Relaxed structures from a DFT study of the reaction HCOOH* → COOH* + H* on Mo(110) precovered with 10.7 O per nm²

They can include metastable forms and reference structures, such as a clean host or a free molecule. Learned potentials proposed many of the starting structures, and made any amorphous part.

A slab (Mo64O12), relaxed in rev-vdW-DF2 with the first 32 atoms held:
76
Lattice="10.9074 0 0 -3.6358 10.2836 0 0 0 22.5" pbc="T T F"
Mo 0 0 6
Mo 2.727 0 6
Mo 5.454 0 6
Mo 8.181 0 6
Mo -0.909 2.571 6
Mo 1.818 2.571 6
Mo 4.545 2.571 6
Mo 7.272 2.571 6
Mo -1.818 5.142 6
Mo 0.909 5.142 6
Mo 3.636 5.142 6
Mo 6.363 5.142 6
Mo -2.727 7.713 6
Mo 0 7.713 6
Mo 2.727 7.713 6
Mo 5.454 7.713 6
Mo 0.909 1.285 8.226
Mo 3.636 1.285 8.226
Mo 6.363 1.285 8.226
Mo 9.089 1.285 8.226
Mo 0 3.856 8.226
Mo 2.727 3.856 8.226
Mo 5.454 3.856 8.226
Mo 8.181 3.856 8.226
Mo -0.909 6.427 8.226
Mo 1.818 6.427 8.226
Mo 4.545 6.427 8.226
Mo 7.272 6.427 8.226
Mo -1.818 8.998 8.226
Mo 0.909 8.998 8.226
Mo 3.636 8.998 8.226
Mo 6.363 8.998 8.226
Mo -0.903 2.573 10.448
Mo 1.859 2.556 10.429
Mo 0.902 5.137 10.447
Mo 3.654 5.119 10.449
Mo 4.567 2.551 10.458
Mo 7.268 2.572 10.471
Mo -1.798 5.12 10.469
Mo 6.402 5.105 10.473
Mo -2.679 7.691 10.487
Mo 0.012 7.698 10.484
Mo 2.738 7.697 10.465
Mo 5.484 7.689 10.495
Mo -3.612 10.279 10.481
Mo -0.886 10.277 10.479
Mo 1.819 10.282 10.477
Mo 4.554 10.27 10.481
Mo 9.079 1.2 12.64
Mo 0.095 3.787 12.555
Mo 2.723 3.873 12.573
Mo 1.987 6.429 12.628
Mo 4.676 6.419 12.649
Mo 0.862 1.233 12.67
Mo 6.36 1.214 12.72
Mo 3.589 1.28 12.75
Mo 5.463 3.843 12.724
Mo 7.447 6.372 12.704
Mo -1.717 8.934 12.719
Mo 6.467 8.895 12.734
Mo 1.017 8.988 12.721
Mo 3.715 8.965 12.741
Mo 8.242 3.678 12.793
Mo -0.741 6.387 12.802
O -1.252 4.714 13.819
O 5.999 5.487 13.843
O 2.17 0.34 13.886
O 4.931 0.34 13.922
O 7.721 0.326 13.897
O 10.384 0.308 13.859
O 6.817 2.886 13.903
O 3.957 3.001 13.853
O -0.374 7.971 13.909
O 2.321 7.965 13.889
O 5.029 7.991 13.896
O 7.798 7.963 13.909
